Relaxed structures: P63/mmc CuAlO2(10-10) on I-4 Cu2ZnSnS4(100)

2 cells of CuAlO2(10-10) on 1 of Cu2ZnSnS4(100), with [1-210] along [010]; the film is strained by −4.7% and −4.8% in the plane and +2.7% along its normal. The learned potential PET-MAD placed the film on the substrate, for up to three pairs of terminations. DFT then relaxed up to 6 Å on each side of the interface, with the rest of the substrate held and the rest of the film rigid, and the same atoms of each slab alone.

The strained slab of P63/mmc CuAlO2(10-10) alone (32 Al, 32 Cu and 64 O atoms), relaxed in r2SCAN+rVV10:
128
Lattice="5.3958 0 0 0 10.7689 0 0 0 33.6" pbc="T T F"
Cu 2.527 2.933 7.004
Cu 5.225 2.933 7.004
O 2.527 1.101 7.065
O 5.225 1.101 7.065
O 2.527 4.764 7.066
O 5.225 4.764 7.066
Al 1.178 0.412 7.978
Al 3.876 0.412 7.978
Al 1.178 5.455 7.979
Al 3.876 5.455 7.979
O 2.527 6.531 8.736
O 5.225 6.531 8.736
O 2.526 10.105 8.736
O 5.224 10.105 8.736
Cu 2.527 8.318 8.816
Cu 5.225 8.318 8.816
O 1.178 1.158 9.682
O 3.876 1.158 9.682
Cu 1.178 2.934 9.71
Cu 3.876 2.934 9.71
O 1.179 4.71 9.684
O 3.877 4.71 9.684
Al 2.527 0.22 10.487
Al 5.225 0.22 10.487
Al 2.528 5.649 10.488
Al 5.226 5.649 10.488
O 1.179 6.55 11.335
O 3.877 6.55 11.335
Cu 1.179 8.32 11.324
Cu 3.877 8.32 11.324
O 1.178 10.09 11.335
O 3.876 10.09 11.335
O 2.527 1.153 12.173
O 5.225 1.153 12.173
Cu 2.528 2.936 12.185
Cu 5.226 2.936 12.185
O 2.528 4.719 12.175
O 5.226 4.719 12.175
Al 1.178 0.244 13.021
Al 3.876 0.244 13.021
Al 1.18 5.629 13.023
Al 3.878 5.629 13.023
O 2.529 6.546 13.864
O 5.227 6.546 13.864
Cu 2.528 8.321 13.854
Cu 5.226 8.321 13.854
O 2.526 10.095 13.865
O 5.224 10.095 13.865
O 1.178 1.162 14.698
O 3.876 1.162 14.698
Cu 1.179 2.936 14.704
Cu 3.877 2.936 14.704
O 1.179 4.711 14.7
O 3.877 4.711 14.7
Al 2.527 0.244 15.542
Al 5.225 0.244 15.542
Al 2.529 5.629 15.543
Al 5.227 5.629 15.543
O 1.18 6.546 16.384
O 3.878 6.546 16.384
Cu 1.179 8.321 16.374
Cu 3.877 8.321 16.374
O 1.177 10.095 16.385
O 3.875 10.095 16.385
O 2.527 1.162 17.218
O 5.225 1.162 17.218
Cu 2.528 2.936 17.224
Cu 5.226 2.936 17.224
O 2.529 4.711 17.22
O 5.226 4.711 17.22
Al 1.178 0.244 18.062
Al 3.876 0.244 18.062
Al 1.18 5.629 18.063
Al 3.878 5.629 18.063
O 2.529 6.546 18.904
O 5.227 6.546 18.904
Cu 2.528 8.321 18.894
Cu 5.226 8.321 18.894
O 2.526 10.095 18.905
O 5.224 10.095 18.905
O 1.178 1.162 19.738
O 3.876 1.162 19.738
Cu 1.179 2.936 19.744
Cu 3.877 2.936 19.744
O 1.179 4.711 19.74
O 3.877 4.711 19.74
Al 2.527 0.244 20.582
Al 5.225 0.244 20.582
Al 2.529 5.629 20.583
Al 5.227 5.629 20.583
O 1.18 6.539 21.424
O 3.878 6.539 21.424
Cu 1.179 8.32 21.418
Cu 3.877 8.32 21.418
O 1.177 10.101 21.424
O 3.875 10.101 21.424
O 2.526 1.166 22.262
O 5.224 1.166 22.262
Cu 2.529 2.935 22.275
Cu 5.227 2.935 22.275
O 2.528 4.705 22.263
O 5.226 4.705 22.263
Al 1.177 0.264 23.111
Al 3.875 0.264 23.111
Al 1.179 5.607 23.111
Al 3.877 5.607 23.111
O 2.528 6.543 23.912
O 5.226 6.543 23.912
Cu 2.526 8.319 23.896
Cu 5.223 8.319 23.896
O 2.525 10.094 23.91
O 5.223 10.094 23.91
Cu 1.177 2.934 24.798
Cu 3.875 2.934 24.798
O 1.177 1.145 24.863
O 3.875 1.145 24.863
O 1.179 4.723 24.863
O 3.877 4.723 24.863
Al 2.527 0.076 25.623
Al 5.225 0.076 25.623
Al 2.528 5.791 25.624
Al 5.226 5.791 25.624
O 1.179 6.487 26.532
O 3.877 6.487 26.532
O 1.177 10.146 26.529
O 3.875 10.146 26.529
Cu 1.179 8.316 26.622
Cu 3.877 8.316 26.622

The interface (32 Al, 50 Cu, 64 O, 36 S, 9 Sn and 9 Zn atoms), relaxed in r2SCAN+rVV10:
200
Lattice="5.3958 0 0 0 10.7689 0 0 0 60.48" pbc="T T F"
S 1.843 4.797 7.926
S 3.369 6.274 8.03
Sn 2.123 8.341 9.14
Zn 5.387 5.524 9.315
Cu 2.264 3.329 9.515
Cu 0.347 10.395 9.905
S 1.499 1.409 10.448
S 4.068 4.079 10.601
S 4.008 9.297 10.613
S 1.252 6.74 10.824
Cu 2.706 5.37 11.919
Zn 2.773 10.751 11.912
Sn 0.036 2.68 12.003
Cu 5.345 8.118 12.066
S 4.066 6.667 13.27
S 1.294 9.521 13.281
S 4.011 1.289 13.396
S 1.458 4.083 13.379
Cu 0 0 14.676
Cu 2.698 2.692 14.676
Zn 0 5.385 14.676
Sn 2.698 8.077 14.676
S 1.393 1.3 15.946
S 3.968 4.085 15.981
S 1.305 6.684 16.103
S 4.125 9.469 16.069
Zn 2.698 0 17.374
Sn 0 2.692 17.374
Cu 2.698 5.385 17.374
Cu 0 8.077 17.374
S 4.091 6.684 18.644
S 1.27 9.469 18.679
S 4.003 1.3 18.801
S 1.428 4.085 18.767
Cu 0 0 20.072
Cu 2.698 2.692 20.072
Zn 0 5.385 20.072
Sn 2.698 8.077 20.072
S 1.393 1.3 21.342
S 3.968 4.085 21.377
S 1.305 6.684 21.499
S 4.125 9.469 21.465
Zn 2.698 0 22.77
Sn 0 2.692 22.77
Cu 2.698 5.385 22.77
Cu 0 8.077 22.77
S 4.091 6.684 24.04
S 1.27 9.469 24.075
S 4.003 1.3 24.197
S 1.428 4.085 24.162
Cu 0 0 25.468
Cu 2.698 2.692 25.468
Zn 0 5.385 25.468
Sn 2.698 8.077 25.468
S 1.352 1.338 26.724
S 3.99 4.04 26.769
S 1.329 6.661 26.871
S 4.081 9.533 26.851
Cu 0.011 8.101 28.044
Zn 2.608 0.068 28.188
Cu 2.673 5.305 28.156
Sn 5.393 2.681 28.256
S 4.123 6.666 29.197
S 1.224 9.458 29.397
S 1.493 4.026 29.617
S 3.896 1.35 29.709
Cu 4.918 10.32 30.548
Zn 0.072 5.571 30.719
Sn 3.084 8.407 30.76
Cu 3.035 3.077 30.974
S 1.627 6.754 31.893
S 4.052 4.623 32.204
Cu 0.119 0.152 32.981
Cu 2.836 0.176 32.982
O 0.157 1.95 33.038
O 2.821 1.994 32.962
O 0.08 9.124 33.106
O 2.821 9.13 33.101
Al 4.204 2.865 33.793
Al 1.442 8.176 33.814
Al 1.489 2.648 33.971
Al 4.161 8.375 34.024
Cu 2.832 5.489 34.673
O 0.084 7.275 34.725
O 2.837 7.284 34.724
O 0.179 3.707 34.769
O 2.807 3.698 34.762
Cu 0.133 5.489 34.752
Cu 1.478 0.064 35.645
O 1.491 1.835 35.639
O 4.183 1.897 35.575
O 1.464 9.065 35.608
Cu 4.175 0.134 35.656
O 4.162 9.127 35.691
Al 0.13 2.79 36.433
Al 2.842 2.795 36.433
Al 2.806 8.149 36.441
Al 0.128 8.154 36.446
O 1.484 3.687 37.298
O 4.183 3.696 37.303
Cu 1.478 5.46 37.252
Cu 4.175 5.469 37.257
O 1.469 7.234 37.294
O 4.167 7.242 37.287
Cu 0.128 0.08 38.141
Cu 2.825 0.079 38.14
O 0.129 1.857 38.128
O 2.831 1.857 38.129
O 0.127 9.069 38.138
O 2.82 9.068 38.137
Al 1.477 2.769 38.976
Al 4.175 2.769 38.976
Al 1.476 8.153 38.975
Al 4.174 8.153 38.975
O 0.129 3.687 39.817
O 2.827 3.687 39.817
Cu 0.128 5.461 39.807
Cu 2.825 5.461 39.807
O 0.126 7.236 39.818
O 2.824 7.236 39.818
Cu 1.477 0.077 40.657
Cu 4.175 0.077 40.657
O 1.477 1.851 40.653
O 4.175 1.851 40.653
O 1.476 9.071 40.651
O 4.174 9.071 40.651
Al 0.128 2.769 41.496
Al 2.826 2.769 41.496
Al 0.127 8.153 41.495
Al 2.825 8.153 41.495
O 1.478 3.687 42.337
O 4.176 3.687 42.337
Cu 1.477 5.461 42.327
Cu 4.174 5.461 42.327
O 1.475 7.236 42.338
O 4.173 7.236 42.338
Cu 0.128 0.077 43.177
Cu 2.826 0.077 43.177
O 0.128 1.851 43.173
O 2.826 1.851 43.173
O 0.127 9.071 43.172
O 2.825 9.071 43.172
Al 1.477 2.769 44.016
Al 4.175 2.769 44.016
Al 1.476 8.153 44.015
Al 4.174 8.153 44.015
Cu 0.128 5.461 44.847
Cu 2.825 5.461 44.847
O 0.129 3.687 44.857
O 2.827 3.687 44.857
O 0.126 7.236 44.858
O 2.824 7.236 44.858
Cu 1.477 0.077 45.697
Cu 4.175 0.077 45.697
O 1.477 1.851 45.693
O 4.175 1.851 45.693
O 1.476 9.071 45.692
O 4.174 9.071 45.692
Al 0.128 2.769 46.536
Al 2.826 2.769 46.536
Al 0.127 8.153 46.535
Al 2.825 8.153 46.535
O 1.478 3.679 47.377
O 4.176 3.679 47.377
Cu 1.477 5.461 47.371
Cu 4.175 5.461 47.371
O 1.475 7.242 47.377
O 4.173 7.242 47.377
Cu 0.129 0.076 48.228
Cu 2.826 0.076 48.228
O 0.128 1.846 48.216
O 2.826 1.846 48.216
O 0.126 9.075 48.216
O 2.824 9.075 48.216
Al 1.477 2.747 49.064
Al 4.175 2.747 49.064
Al 1.475 8.174 49.064
Al 4.173 8.174 49.064
Cu 0.125 5.459 49.849
Cu 2.823 5.459 49.849
O 0.128 3.684 49.865
O 2.826 3.684 49.865
O 0.125 7.235 49.863
O 2.823 7.235 49.863
Cu 1.474 0.074 50.751
Cu 4.172 0.074 50.751
O 1.477 1.863 50.816
O 4.175 1.863 50.816
O 1.474 9.054 50.817
O 4.172 9.054 50.817
Al 0.128 2.931 51.577
Al 2.826 2.931 51.577
Al 0.127 7.985 51.577
Al 2.824 7.985 51.577
O 1.477 3.627 52.485
O 4.175 3.627 52.485
O 1.475 7.287 52.482
O 4.173 7.287 52.482
Cu 1.477 5.457 52.575
Cu 4.175 5.457 52.575
